Relaxed structures from a DFT study of a Si vacancy near the interface of Si4O5N2 on Si(001)

They can include metastable forms and reference structures, such as a clean host or a free molecule. Learned potentials proposed many of the starting structures, and made any amorphous part.

A periodic cell (H6N22O54Si153, charge +2), relaxed in r2SCAN:
235
Lattice="11.5491 0 0 0 11.5491 0 -0.5436 -0.5228 28.8671" pbc="T T T"
O 10.899 7.496 0.179
O 0.556 11.262 0.179
O 3.402 11.295 0.316
O 5.129 6.062 0.528
Si 10.517 11.408 0.504
Si 4.581 7.585 0.614
Si 5.036 11.259 0.628
Si 2.172 3.566 0.664
Si 5.168 3.32 0.77
Si 2.289 7.612 0.998
Si 9.471 7.681 1.068
Si 1.957 11.331 1.102
O 5.592 8.082 1.798
Si 9.409 5.572 1.948
Si 5.446 5.265 1.974
Si 1.826 5.538 1.99
Si 5.462 1.5 2.097
Si 9.6 9.752 2.071
Si 1.814 1.803 2.208
Si 5.578 9.663 2.282
Si 1.861 9.425 2.386
Si 11.221 1.659 3.197
Si 7.431 5.599 3.247
Si 11.385 5.501 3.284
Si 7.622 9.688 3.416
Si 3.661 5.574 3.483
Si 11.401 9.444 3.55
Si 3.66 1.73 3.641
Si 7.254 1.758 3.577
Si 3.733 9.556 3.737
Si 7.549 7.575 4.64
Si 11.304 3.576 4.653
Si 11.348 7.421 4.744
Si 7.484 3.754 4.752
Si 11.382 11.441 4.781
Si 3.675 3.699 4.891
Si 3.716 7.503 4.864
Si 7.568 11.452 4.918
Si 3.651 11.439 5.045
Si 1.666 3.646 6.135
Si 9.436 3.679 6.12
Si 1.728 7.496 6.141
Si 5.673 7.53 6.143
Si 9.429 7.503 6.104
Si 5.596 3.694 6.23
Si 9.508 11.426 6.216
Si 1.674 11.42 6.254
Si 5.615 11.412 6.285
Si 1.719 5.585 7.52
Si 9.439 5.604 7.512
Si 1.703 9.438 7.505
Si 9.454 9.444 7.499
Si 1.719 1.783 7.578
Si 5.634 1.78 7.602
Si 9.46 1.79 7.562
Si 5.651 5.635 7.559
Si 5.626 9.432 7.554
Si 3.666 1.755 8.91
Si 7.548 1.751 8.944
Si 11.371 1.77 8.948
Si 3.671 5.606 8.886
Si 7.55 5.605 8.933
Si 11.359 5.611 8.912
Si 3.639 9.458 8.852
Si 7.55 9.463 8.903
Si 11.365 9.46 8.894
Si 3.652 7.565 10.243
Si -0.171 -0.179 10.296
Si 7.53 -0.18 10.308
Si -0.167 3.682 10.29
Si 3.685 3.669 10.257
Si 7.531 3.669 10.276
Si -0.167 7.564 10.265
Si 7.542 7.555 10.272
Si 3.659 11.36 10.255
Si 5.565 -0.181 11.644
Si 1.773 3.643 11.638
Si 9.445 3.627 11.619
Si 5.602 3.669 11.623
Si 5.584 7.63 11.593
Si 9.469 7.585 11.625
Si 1.767 -0.19 11.675
Si 9.461 -0.174 11.674
Si 1.747 7.537 11.654
Si 9.487 5.596 12.845
Si 5.542 5.674 12.847
Si 5.566 1.737 13.006
Si 1.76 5.569 12.969
Si 1.754 1.733 13.057
Si 9.448 1.739 13.053
Si 1.808 9.444 13.074
Si 5.617 9.499 13.094
Si 9.454 9.475 13.069
Si 7.519 5.754 14.045
Si -0.21 5.421 14.255
Si 3.701 5.65 14.311
Si -0.179 1.687 14.44
Si 7.481 1.702 14.379
Si 3.684 1.788 14.438
Si -0.149 9.4 14.399
Si 3.719 9.437 14.521
Si 7.557 9.601 14.508
Si 7.332 3.837 15.289
Si -0.122 7.346 15.536
Si 7.53 7.527 15.594
Si -0.177 -0.257 15.813
Si 3.75 -0.127 15.82
Si -0.26 3.591 15.836
Si 3.619 3.783 15.751
Si 3.74 7.452 15.871
Si 7.623 -0.04 16.057
Si 9.07 3.833 16.756
Si 5.63 4.423 16.809
Si 9.486 7.058 16.782
Si 1.693 6.852 16.929
Si 1.76 0.161 17.023
H 1.744 1.66 17.027
Si 5.78 6.779 16.958
Si 1.706 4.35 17.065
Si 5.589 -0.076 17.331
N 9.283 5.402 17.425
Si 9.682 -0.065 17.482
O 8.31 2.73 17.785
O 1.392 7.797 18.245
O 5.374 10.085 18.246
N 5.659 1.317 18.441
O 6.051 3.929 18.354
N 9.759 7.609 18.423
O 10.244 1.083 18.546
O 6.27 6.963 18.522
O 9.458 10.211 18.467
Si 6.91 2.573 18.616
O 1.969 3.704 18.56
Si 9.685 5.985 18.961
Si 1.852 -0.074 19.358
Si 9.379 8.914 19.428
O 11.106 5.419 19.497
N 3.566 -0.129 19.637
O 3.425 8.638 19.605
Si 4.437 9.913 19.59
Si 1.814 8.344 19.698
Si 4.544 1.299 19.797
Si 7.119 7.05 19.9
Si 10.872 1.296 20.046
N 1.048 1.467 19.955
Si 1.917 3.023 20.034
N 7.797 8.643 20.043
N 1.183 9.965 20.03
O 7.413 2.293 20.123
N 8.466 5.91 20.143
N 3.485 2.512 20.568
O 1.338 7.085 20.705
O 7.566 -0.325 20.847
Si 0.435 5.681 20.841
O 10.37 9 20.765
O 10.624 -0.025 20.943
O 10.14 2.48 20.895
O 5.42 9.681 20.861
O 1.315 4.274 20.993
H 6.142 6.823 20.967
Si 7.028 9.722 21.106
Si -0.092 10.16 21.163
Si 7.048 1.165 21.253
N 5.367 1.145 21.358
Si 9.001 5.62 21.735
H 2.889 0.525 22.099
Si 3.874 1.61 22.067
N 10.726 5.85 22.067
Si 9.247 2.658 22.255
O 8.612 4.141 22.252
O 7.999 1.635 22.478
O 8.125 6.644 22.644
O 7.37 9.249 22.648
O 0.591 10.286 22.647
O 5.686 7.444 23.419
Si 7.281 7.8 23.362
O 3.938 2.056 23.642
O 10.181 2.484 23.557
H 1.262 4.869 23.748
Si 10.919 6.227 23.733
O 10.714 7.829 24.002
Si 1.041 10.859 24.111
N 0.84 5.581 24.333
O 2.542 -0.102 24.374
H 7.061 4.377 24.441
O 3.239 8.159 24.364
O 0.067 0.524 24.502
O 9.685 5.594 24.641
Si 4.724 7.6 24.702
Si 3.578 1.046 24.896
Si 10.606 1.702 24.887
N 7.876 7.747 25.007
N 0.861 9.489 25.138
N 7.079 4.976 25.256
Si 10.865 8.801 25.293
O 4.929 0.312 25.426
O 4.561 6.13 25.409
Si 8.36 6.077 25.419
O 9.808 9.999 25.51
Si 2.2 8.553 25.567
O 9.359 1.041 25.703
O -0.202 2.8 25.82
N 5.428 8.716 25.823
Si 1.329 5.63 25.975
Si 7.112 8.938 26.024
N 7.343 10.663 26.047
O 3.001 1.957 26.111
Si 5.667 5.237 26.196
Si 8.968 -0.406 26.308
O 1.802 7.144 26.281
O 2.398 4.491 26.384
Si 5.968 0.005 26.641
O 10.714 7.873 26.619
O 2.979 9.457 26.65
N 4.997 3.756 26.745
Si 3.333 3.307 26.972
N -0.01 5.294 27.043
O 6.516 1.411 27.248
Si -0.329 3.599 27.206
N 8.804 5.971 27.212
Si 4.478 9.199 27.159
O 6.252 6.205 27.406
Si 10.48 6.554 27.485
O 7.573 8.501 27.537
Si 6.004 2.842 27.827
O 9.726 3.416 27.785
O 9.269 -0.39 27.94
N 5.164 10.612 27.879
Si 7.519 6.976 28.061
O 7.262 3.77 28.201
O 4.4 7.989 28.218
O 0.584 2.87 28.298
Si 8.68 4.428 28.43
H 1.198 7.356 28.524
N 3.141 2.983 28.688

A periodic cell (H6N22O54Si153, charge +2), relaxed in r2SCAN:
235
Lattice="11.5491 0 0 0 11.5491 0 -0.5436 -0.5228 28.8671" pbc="T T T"
O 0.6 11.164 0.113
O 10.881 7.537 0.154
Si 10.565 10.967 0.228
O 3.421 11.35 0.353
O 5.136 6.055 0.544
Si 4.583 7.575 0.636
Si 5.064 11.291 0.646
Si 2.161 3.555 0.678
Si 5.18 3.284 0.793
Si 2.291 7.593 1.019
Si 9.461 7.66 1.072
Si 1.966 11.316 1.113
O 5.597 8.086 1.809
Si 5.458 5.245 1.983
Si 1.832 5.524 2.019
Si 9.413 5.563 1.975
Si 9.604 9.727 2.103
Si 5.555 1.498 2.151
Si 1.73 1.792 2.21
Si 5.58 9.671 2.284
Si 1.886 9.418 2.401
Si 11.396 5.52 3.318
Si 7.435 5.587 3.277
Si 7.587 1.77 3.438
Si 11.235 1.758 3.449
Si 3.676 5.564 3.5
Si 7.602 9.709 3.451
Si 3.665 1.718 3.606
Si 11.43 9.48 3.568
Si 3.749 9.56 3.76
Si 7.555 7.576 4.652
Si 7.509 3.718 4.753
Si 11.337 3.67 4.793
Si 11.353 7.449 4.764
Si 7.584 -0.038 4.907
Si 3.688 3.678 4.893
Si 3.727 7.501 4.877
Si 11.38 11.44 4.865
Si 3.657 11.455 5.05
Si 9.43 7.516 6.125
Si 1.723 3.677 6.202
Si 5.627 3.689 6.217
Si 9.424 3.714 6.177
Si 1.741 7.511 6.16
Si 5.679 7.536 6.161
Si 1.704 11.426 6.296
Si 5.641 11.425 6.272
Si 9.488 11.421 6.257
Si 1.715 9.442 7.538
Si 9.451 9.446 7.533
Si 1.727 1.793 7.615
Si 5.637 1.785 7.605
Si 9.463 1.8 7.589
Si 1.74 5.614 7.565
Si 5.653 5.628 7.562
Si 9.436 5.629 7.555
Si 5.631 9.451 7.556
Si 3.684 1.761 8.93
Si 3.695 5.625 8.915
Si 11.367 5.624 8.939
Si 3.655 9.462 8.874
Si 7.543 9.466 8.925
Si 11.368 9.463 8.917
Si 7.545 1.756 8.96
Si 11.373 1.776 8.973
Si 7.542 5.617 8.956
Si -0.168 -0.174 10.318
Si 3.664 -0.183 10.274
Si 7.529 -0.174 10.325
Si -0.165 3.689 10.311
Si 3.69 3.676 10.274
Si 7.529 3.675 10.292
Si -0.163 7.571 10.292
Si 3.661 7.575 10.272
Si 7.533 7.563 10.296
Si 9.444 3.631 11.634
Si 5.604 3.674 11.642
Si 5.586 7.639 11.625
Si 9.466 7.588 11.642
Si 1.772 -0.188 11.691
Si 5.567 -0.178 11.664
Si 9.46 -0.172 11.69
Si 1.778 3.646 11.654
Si 1.753 7.54 11.676
Si 9.482 5.599 12.861
Si 5.539 5.676 12.868
Si 5.565 1.739 13.023
Si 1.758 5.569 12.985
Si 1.754 1.735 13.072
Si 9.446 1.741 13.067
Si 1.809 9.447 13.092
Si 5.616 9.506 13.119
Si 9.451 9.477 13.086
Si 7.517 5.753 14.063
Si -0.213 5.418 14.268
Si 3.697 5.648 14.329
Si 7.479 1.701 14.393
Si -0.149 9.398 14.41
Si -0.181 1.684 14.452
Si 3.682 1.786 14.453
Si 3.717 9.437 14.54
Si 7.556 9.601 14.526
Si 7.326 3.833 15.304
Si -0.127 7.344 15.547
Si 7.523 7.527 15.611
Si -0.182 -0.262 15.823
Si 3.744 -0.128 15.836
Si -0.266 3.587 15.848
Si 3.615 3.78 15.765
Si 3.733 7.45 15.887
Si 7.618 -0.042 16.071
Si 9.065 3.827 16.768
Si 5.624 4.417 16.825
Si 9.481 7.056 16.791
Si 1.686 6.846 16.94
Si 1.753 0.156 17.034
H 1.736 1.655 17.046
Si 5.771 6.773 16.968
Si 1.7 4.344 17.075
Si 5.583 -0.083 17.344
N 9.277 5.399 17.43
Si 9.675 -0.074 17.487
O 8.306 2.728 17.804
O 1.379 7.786 18.259
O 5.365 10.076 18.258
O 6.044 3.921 18.371
N 9.755 7.604 18.435
O 10.241 1.075 18.547
N 5.654 1.308 18.457
O 6.255 6.954 18.535
O 9.448 10.206 18.479
Si 6.904 2.566 18.632
O 1.965 3.695 18.569
Si 9.68 5.978 18.965
Si 1.845 -0.085 19.366
Si 9.369 8.907 19.437
O 11.102 5.407 19.496
O 3.412 8.627 19.616
Si 4.426 9.901 19.599
N 3.558 -0.14 19.65
Si 1.801 8.333 19.711
Si 4.537 1.287 19.811
Si 7.111 7.038 19.906
Si 10.866 1.29 20.046
N 1.042 1.457 19.964
Si 1.913 3.01 20.04
N 1.173 9.956 20.042
O 7.405 2.28 20.14
N 8.458 5.899 20.146
N 7.788 8.631 20.052
N 3.478 2.5 20.578
O 1.323 7.071 20.718
Si 0.427 5.661 20.843
O 10.356 8.996 20.778
O 7.554 -0.342 20.862
O 10.613 -0.028 20.948
O 10.13 2.477 20.887
O 5.407 9.665 20.871
O 1.311 4.26 20.999
H 6.139 6.809 20.978
Si 7.014 9.705 21.114
Si -0.106 10.156 21.17
Si 7.039 1.149 21.266
N 5.358 1.133 21.376
Si 8.985 5.597 21.736
H 2.879 0.515 22.11
Si 3.863 1.601 22.078
N 10.713 5.801 22.067
Si 9.236 2.647 22.247
O 8.583 4.122 22.252
O 8.001 1.613 22.488
O 8.112 6.622 22.65
O 7.348 9.224 22.657
O 0.572 10.285 22.657
O 5.66 7.419 23.427
Si 7.255 7.772 23.362
O 10.188 2.49 23.54
O 3.914 2.055 23.652
Si 10.918 6.158 23.731
H 1.27 4.803 23.765
O 10.749 7.765 23.977
Si 1.03 10.857 24.116
N 0.836 5.515 24.341
O 2.533 -0.113 24.386
O 3.213 8.141 24.375
O 0.071 0.534 24.513
H 7.039 4.342 24.45
O 9.669 5.564 24.646
Si 4.696 7.573 24.709
Si 3.558 1.045 24.907
Si 10.594 1.704 24.872
N 7.849 7.716 25.009
N 0.841 9.485 25.142
Si 10.852 8.772 25.232
N 7.059 4.948 25.261
O 9.766 9.966 25.295
O 4.911 0.314 25.43
Si 8.339 6.049 25.419
O 4.537 6.101 25.414
O 9.328 1.014 25.642
Si 2.178 8.547 25.577
O -0.246 2.797 25.831
N 5.394 8.686 25.834
Si 1.317 5.611 25.983
Si 7.075 8.903 26.018
N 7.308 10.63 25.994
Si 8.944 -0.469 26.14
O 2.975 1.952 26.123
Si 5.647 5.212 26.204
O 1.757 7.138 26.275
O 2.386 4.487 26.431
Si 5.958 -0.008 26.634
O 10.65 7.905 26.601
O 2.954 9.443 26.669
N 4.983 3.733 26.761
Si 3.319 3.289 27.003
N -0.039 5.302 27.035
O 6.522 1.392 27.243
Si -0.347 3.604 27.213
N 8.785 5.961 27.213
Si 4.457 9.187 27.176
O 6.233 6.19 27.406
Si 10.452 6.567 27.465
O 7.55 8.488 27.536
Si 5.999 2.818 27.838
O 9.722 3.406 27.819
O 9.345 10.951 27.752
N 5.162 10.601 27.878
Si 7.499 6.96 28.062
O 7.256 3.758 28.202
O 4.382 7.978 28.234
O 0.599 2.891 28.285
Si 8.668 4.417 28.452
H 1.196 7.338 28.545
N 3.14 2.952 28.719

A periodic cell (H6N22O54Si153, charge +3, net moment 1 μB), relaxed in r2SCAN:
235
Lattice="11.5491 0 0 0 11.5491 0 -0.5436 -0.5228 28.8671" pbc="T T T"
O 10.887 7.338 0.145
O 0.588 11.102 0.11
Si 10.563 10.83 0.16
Si 9.205 4.49 0.257
O 3.411 11.325 0.357
Si 2.189 3.533 0.633
O 5.163 6.027 0.568
Si 4.596 7.544 0.633
Si 5.056 11.26 0.63
Si 5.21 3.272 0.8
Si 9.445 7.473 0.986
Si 2.296 7.568 0.998
Si 1.952 11.274 1.103
O 5.578 8.062 1.831
Si 5.459 5.229 2.009
Si 1.824 5.502 1.999
Si 5.548 1.472 2.146
Si 9.593 9.56 2.053
Si 1.728 1.774 2.173
Si 9.384 5.559 2.302
Si 5.57 9.651 2.282
Si 1.888 9.382 2.398
Si 7.575 1.775 3.433
Si 11.462 5.511 3.422
Si 7.346 5.607 3.422
Si 7.604 9.69 3.431
Si 11.275 1.765 3.472
Si 3.658 5.548 3.503
Si 11.419 9.442 3.545
Si 3.654 1.707 3.592
Si 3.743 9.548 3.762
Si 7.525 7.612 4.715
Si 7.483 3.691 4.808
Si 11.366 7.461 4.814
Si 11.366 11.41 4.847
Si 7.587 -0.049 4.887
Si 11.355 3.647 4.854
Si 3.678 3.662 4.897
Si 3.718 7.492 4.883
Si 3.646 11.447 5.045
Si 1.74 3.662 6.239
Si 5.601 3.675 6.245
Si 9.416 3.705 6.202
Si 1.752 7.514 6.192
Si 5.651 7.546 6.197
Si 9.424 7.519 6.152
Si 1.695 11.416 6.29
Si 5.638 11.422 6.259
Si 9.48 11.417 6.25
Si 9.447 9.453 7.544
Si 1.726 1.772 7.63
Si 5.624 1.769 7.617
Si 9.459 1.788 7.597
Si 1.742 5.611 7.584
Si 5.641 5.625 7.576
Si 9.431 5.627 7.569
Si 1.717 9.447 7.558
Si 5.612 9.466 7.572
Si 3.678 1.748 8.947
Si 3.691 5.629 8.933
Si 11.363 5.628 8.946
Si 3.653 9.479 8.9
Si 7.534 9.475 8.928
Si 11.364 9.473 8.924
Si 7.538 1.751 8.962
Si 11.368 1.771 8.979
Si 7.533 5.619 8.962
Si -0.171 -0.171 10.324
Si 3.659 -0.176 10.303
Si 7.523 -0.169 10.33
Si -0.168 3.691 10.308
Si 3.684 3.677 10.279
Si 7.524 3.676 10.288
Si -0.167 7.578 10.291
Si 3.658 7.58 10.284
Si 7.526 7.569 10.293
Si 9.439 3.632 11.627
Si 5.603 3.676 11.644
Si 5.589 7.65 11.634
Si 9.462 7.603 11.636
Si 1.76 -0.176 11.704
Si 5.57 -0.17 11.679
Si 9.456 -0.165 11.687
Si 1.769 3.654 11.656
Si 1.746 7.559 11.678
Si 9.481 5.607 12.838
Si 5.527 5.68 12.865
Si 5.56 1.755 13.029
Si 1.757 5.587 12.973
Si 9.444 1.748 13.058
Si 1.748 1.75 13.072
Si 1.806 9.459 13.096
Si 5.612 9.516 13.126
Si 9.446 9.489 13.08
Si 7.526 5.767 14.059
Si -0.22 5.435 14.259
Si 3.688 5.669 14.333
Si 7.487 1.71 14.396
Si -0.159 9.418 14.409
Si -0.189 1.697 14.453
Si 3.673 1.802 14.455
Si 3.712 9.457 14.544
Si 7.558 9.621 14.525
Si 7.303 3.846 15.286
Si -0.122 7.361 15.529
Si 7.517 7.544 15.593
Si -0.181 -0.246 15.818
Si 3.734 -0.107 15.836
Si -0.261 3.61 15.829
Si 3.601 3.797 15.756
Si 3.727 7.475 15.887
Si 7.618 -0.025 16.069
Si 9.058 3.851 16.761
Si 5.612 4.442 16.818
Si 9.483 7.079 16.783
Si 1.676 6.881 16.947
Si 1.745 0.17 17.042
H 1.718 1.669 17.035
Si 5.769 6.798 16.962
Si 1.696 4.371 17.082
Si 5.578 -0.053 17.335
N 9.281 5.42 17.407
Si 9.683 -0.049 17.486
O 8.292 2.757 17.779
O 1.356 7.845 18.239
O 5.36 10.099 18.226
N 5.648 1.338 18.44
O 6.038 3.95 18.355
N 9.764 7.627 18.417
O 10.241 1.117 18.524
O 6.271 6.97 18.514
O 9.467 10.225 18.464
Si 6.894 2.593 18.622
O 1.972 3.703 18.555
Si 9.69 6 18.954
Si 1.842 -0.061 19.379
Si 9.378 8.93 19.43
O 11.122 5.431 19.454
N 3.557 -0.113 19.627
O 3.406 8.656 19.574
Si 4.421 9.927 19.571
Si 1.797 8.368 19.702
Si 4.535 1.312 19.804
Si 7.122 7.057 19.895
Si 10.863 1.322 20.033
N 1.041 1.481 19.957
Si 1.918 3.03 20.038
N 7.791 8.656 20.02
O 7.404 2.316 20.122
N 8.469 5.916 20.124
N 1.177 9.986 20.065
N 3.482 2.523 20.572
O 1.34 7.092 20.686
O 7.552 -0.307 20.804
Si 0.437 5.688 20.813
O 10.361 9.021 20.77
O 5.406 9.691 20.832
O 10.591 -0.004 20.91
O 10.134 2.51 20.87
H 6.135 6.828 20.95
O 1.317 4.286 20.977
Si 7.012 9.741 21.074
Si 7.044 1.176 21.244
Si -0.117 10.195 21.181
N 5.364 1.155 21.358
Si 8.999 5.631 21.725
N 10.734 5.846 22.027
H 2.89 0.539 22.102
Si 3.876 1.623 22.078
Si 9.244 2.671 22.238
O 8.602 4.15 22.232
O 8.005 1.637 22.462
O 8.103 6.679 22.582
O 7.333 9.273 22.612
O 0.523 10.377 22.676
Si 7.236 7.819 23.312
O 5.646 7.444 23.37
O 10.194 2.466 23.524
O 3.944 2.07 23.65
H 1.302 4.754 23.725
Si 10.959 6.141 23.704
O 10.82 7.729 24.056
Si 1.015 10.91 24.146
H 7.053 4.384 24.337
N 0.866 5.461 24.303
O 3.221 8.136 24.34
O 2.528 -0.071 24.369
O 9.658 5.535 24.498
O 0.079 0.584 24.625
Si 4.698 7.55 24.672
Si 3.574 1.058 24.903
Si 10.514 1.704 24.896
N 7.839 7.751 24.93
N 0.871 9.515 25.133
N 7.087 4.96 25.169
Si 8.37 6.083 25.31
Si 10.904 8.773 25.284
O 9.782 9.939 25.291
O 4.914 0.307 25.431
O 4.566 6.066 25.363
Si 2.195 8.546 25.546
O 9.236 0.969 25.593
N 5.383 8.648 25.817
O 11.024 2.834 25.927
Si 1.347 5.592 25.946
Si 7.062 8.858 26.012
N 7.29 10.583 25.995
O 2.997 1.965 26.122
Si 5.695 5.179 26.138
Si 8.92 11.031 26.115
O 1.776 7.125 26.218
O 2.445 4.503 26.424
Si 5.954 -0.045 26.63
O 10.791 7.993 26.713
O 2.962 9.413 26.67
N 5.048 3.703 26.757
Si 3.363 3.296 26.996
N -0.014 5.309 26.992
N 8.84 6.134 26.972
Si 4.464 9.14 27.165
O 6.529 1.342 27.267
Si -0.357 3.655 27.282
O 6.258 6.085 27.391
Si 10.439 6.559 27.396
O 7.478 8.43 27.544
O 9.346 10.916 27.731
Si 6.03 2.779 27.847
Si 7.584 6.843 27.921
N 5.153 10.565 27.873
O 0.728 2.871 28.164
O 4.396 7.938 28.232
O 7.368 3.598 28.313
O 9.905 3.551 28.273
H 1.197 7.324 28.53
N 3.19 2.96 28.724

A periodic cell (H6N22O54Si153, charge +4), relaxed in r2SCAN:
235
Lattice="11.5491 0 0 0 11.5491 0 -0.5436 -0.5228 28.8671" pbc="T T T"
O 10.887 7.348 0.147
O 0.588 11.102 0.114
Si 9.205 4.516 0.228
Si 10.562 10.836 0.158
O 3.412 11.328 0.364
Si 2.188 3.536 0.633
O 5.164 6.028 0.571
Si 4.6 7.546 0.633
Si 5.057 11.261 0.625
Si 5.207 3.273 0.795
Si 9.445 7.484 0.986
Si 2.298 7.569 0.997
Si 1.951 11.275 1.104
O 5.58 8.064 1.835
Si 5.46 5.228 2.008
Si 1.825 5.505 2.003
Si 5.545 1.475 2.146
Si 9.594 9.569 2.053
Si 1.727 1.774 2.178
Si 9.389 5.564 2.288
Si 5.571 9.652 2.284
Si 1.888 9.381 2.401
Si 7.553 1.774 3.448
Si 11.462 5.512 3.419
Si 7.353 5.608 3.414
Si 7.607 9.692 3.431
Si 11.281 1.765 3.481
Si 3.659 5.547 3.503
Si 11.419 9.443 3.546
Si 3.653 1.708 3.594
Si 3.743 9.548 3.763
Si 7.527 7.612 4.712
Si 7.489 3.7 4.809
Si 11.368 7.46 4.814
Si 7.585 -0.053 4.895
Si 3.68 3.663 4.9
Si 11.359 3.65 4.857
Si 3.72 7.49 4.885
Si 11.365 11.406 4.854
Si 3.645 11.445 5.049
Si 9.425 7.519 6.149
Si 1.742 3.663 6.24
Si 5.602 3.676 6.244
Si 9.421 3.705 6.201
Si 1.754 7.513 6.192
Si 5.654 7.546 6.195
Si 1.695 11.416 6.294
Si 5.636 11.422 6.263
Si 9.479 11.417 6.255
Si 9.447 9.45 7.543
Si 1.728 1.774 7.632
Si 5.626 1.773 7.618
Si 9.46 1.79 7.597
Si 1.746 5.61 7.585
Si 5.642 5.626 7.575
Si 9.434 5.628 7.566
Si 1.719 9.443 7.561
Si 5.611 9.465 7.572
Si 3.68 1.747 8.948
Si 3.694 5.629 8.933
Si 11.364 5.628 8.943
Si 3.656 9.479 8.903
Si 7.534 9.475 8.925
Si 11.364 9.473 8.921
Si 7.539 1.75 8.96
Si 11.368 1.77 8.977
Si 7.535 5.618 8.958
Si -0.169 -0.172 10.319
Si 3.661 -0.175 10.305
Si 7.523 -0.169 10.325
Si -0.166 3.691 10.302
Si 3.686 3.679 10.277
Si 7.525 3.676 10.283
Si -0.165 7.576 10.286
Si 3.66 7.577 10.282
Si 7.526 7.567 10.287
Si 9.44 3.63 11.622
Si 5.605 3.674 11.642
Si 5.593 7.647 11.634
Si 9.461 7.603 11.63
Si 1.758 -0.176 11.705
Si 5.575 -0.172 11.68
Si 9.457 -0.167 11.68
Si 1.768 3.656 11.655
Si 1.746 7.561 11.676
Si 9.483 5.606 12.829
Si 5.523 5.677 12.862
Si 9.446 1.744 13.049
Si 5.56 1.756 13.027
Si 1.76 5.59 12.967
Si 1.751 1.75 13.067
Si 1.807 9.459 13.095
Si 5.611 9.513 13.122
Si 9.446 9.489 13.072
Si 7.529 5.763 14.06
Si -0.222 5.436 14.258
Si 3.686 5.67 14.336
Si 7.493 1.706 14.397
Si -0.163 9.418 14.409
Si -0.191 1.696 14.453
Si 3.672 1.801 14.458
Si 3.713 9.458 14.546
Si 7.561 9.619 14.524
Si 7.297 3.842 15.281
Si -0.118 7.36 15.525
Si 7.516 7.543 15.587
Si -0.177 -0.246 15.814
Si 3.733 -0.109 15.836
Si -0.256 3.612 15.82
Si 3.601 3.796 15.754
Si 3.728 7.478 15.887
Si 7.617 -0.028 16.065
Si 9.055 3.848 16.765
Si 5.612 4.442 16.821
Si 9.484 7.076 16.788
Si 1.744 0.17 17.049
H 1.71 1.668 17.028
Si 5.771 6.8 16.966
Si 1.676 6.883 16.954
Si 1.699 4.371 17.088
Si 5.577 -0.053 17.342
N 9.283 5.417 17.404
Si 9.688 -0.05 17.495
O 8.29 2.755 17.774
O 1.352 7.849 18.238
O 5.36 10.097 18.224
N 5.646 1.338 18.439
O 6.042 3.95 18.353
N 9.762 7.624 18.415
O 10.242 1.119 18.525
O 6.277 6.969 18.512
O 9.468 10.22 18.458
Si 6.893 2.589 18.626
O 1.974 3.696 18.554
Si 9.689 5.998 18.959
Si 1.843 -0.062 19.388
Si 9.377 8.927 19.433
O 11.123 5.431 19.45
N 3.559 -0.115 19.624
O 3.406 8.654 19.568
Si 4.422 9.924 19.573
Si 1.797 8.368 19.705
Si 4.535 1.311 19.809
Si 7.121 7.056 19.901
Si 10.863 1.321 20.038
N 1.041 1.478 19.957
Si 1.919 3.028 20.042
N 7.79 8.654 20.02
O 7.406 2.312 20.12
N 8.467 5.912 20.124
N 1.178 9.985 20.066
N 3.483 2.522 20.573
O 1.339 7.09 20.682
O 7.552 -0.309 20.802
Si 0.435 5.687 20.815
O 10.363 9.017 20.767
O 5.407 9.688 20.831
O 10.588 -0.009 20.906
O 10.133 2.51 20.87
H 6.127 6.826 20.948
O 1.315 4.284 20.974
Si 7.013 9.74 21.078
Si 7.046 1.173 21.248
Si -0.117 10.192 21.184
N 5.365 1.154 21.358
Si 8.997 5.629 21.729
N 10.732 5.844 22.026
H 2.893 0.538 22.101
Si 3.878 1.623 22.082
Si 9.244 2.671 22.241
O 8.598 4.148 22.231
O 8.007 1.634 22.463
O 8.101 6.68 22.579
O 7.335 9.273 22.613
O 0.525 10.374 22.675
Si 7.237 7.818 23.316
O 5.646 7.446 23.372
O 10.197 2.466 23.523
O 3.944 2.07 23.653
H 1.289 4.743 23.735
Si 10.957 6.143 23.706
O 10.816 7.732 24.051
Si 1.017 10.907 24.146
H 7.054 4.376 24.348
N 0.864 5.464 24.305
O 3.219 8.139 24.343
O 2.53 -0.074 24.368
O 9.656 5.537 24.501
O 0.08 0.582 24.621
Si 4.697 7.552 24.672
Si 3.572 1.057 24.905
Si 10.52 1.704 24.894
N 7.84 7.749 24.934
N 0.87 9.514 25.134
N 7.085 4.958 25.175
Si 8.368 6.08 25.315
Si 10.902 8.774 25.28
O 9.781 9.941 25.29
O 4.914 0.308 25.433
O 4.563 6.069 25.365
Si 2.194 8.547 25.548
O 9.241 0.974 25.596
N 5.383 8.65 25.818
O 11.041 2.835 25.919
Si 1.345 5.595 25.947
Si 7.063 8.86 26.011
N 7.292 10.586 25.994
O 2.994 1.962 26.124
Si 5.691 5.182 26.139
Si 8.922 11.036 26.112
O 1.775 7.126 26.222
O 2.439 4.502 26.428
Si 5.956 -0.042 26.629
O 10.786 7.991 26.708
O 2.96 9.413 26.674
N 5.042 3.706 26.758
Si 3.359 3.295 26.993
N -0.016 5.31 26.997
N 8.836 6.129 26.982
Si 4.463 9.143 27.163
O 6.532 1.344 27.268
Si -0.356 3.654 27.276
O 6.254 6.09 27.393
Si 10.438 6.561 27.397
O 7.479 8.434 27.546
O 9.345 10.918 27.731
Si 6.027 2.78 27.842
Si 7.579 6.849 27.923
N 5.153 10.569 27.874
O 0.719 2.872 28.174
O 9.893 3.536 28.25
O 4.399 7.946 28.239
O 7.352 3.611 28.32
H 1.197 7.328 28.531
N 3.186 2.959 28.726
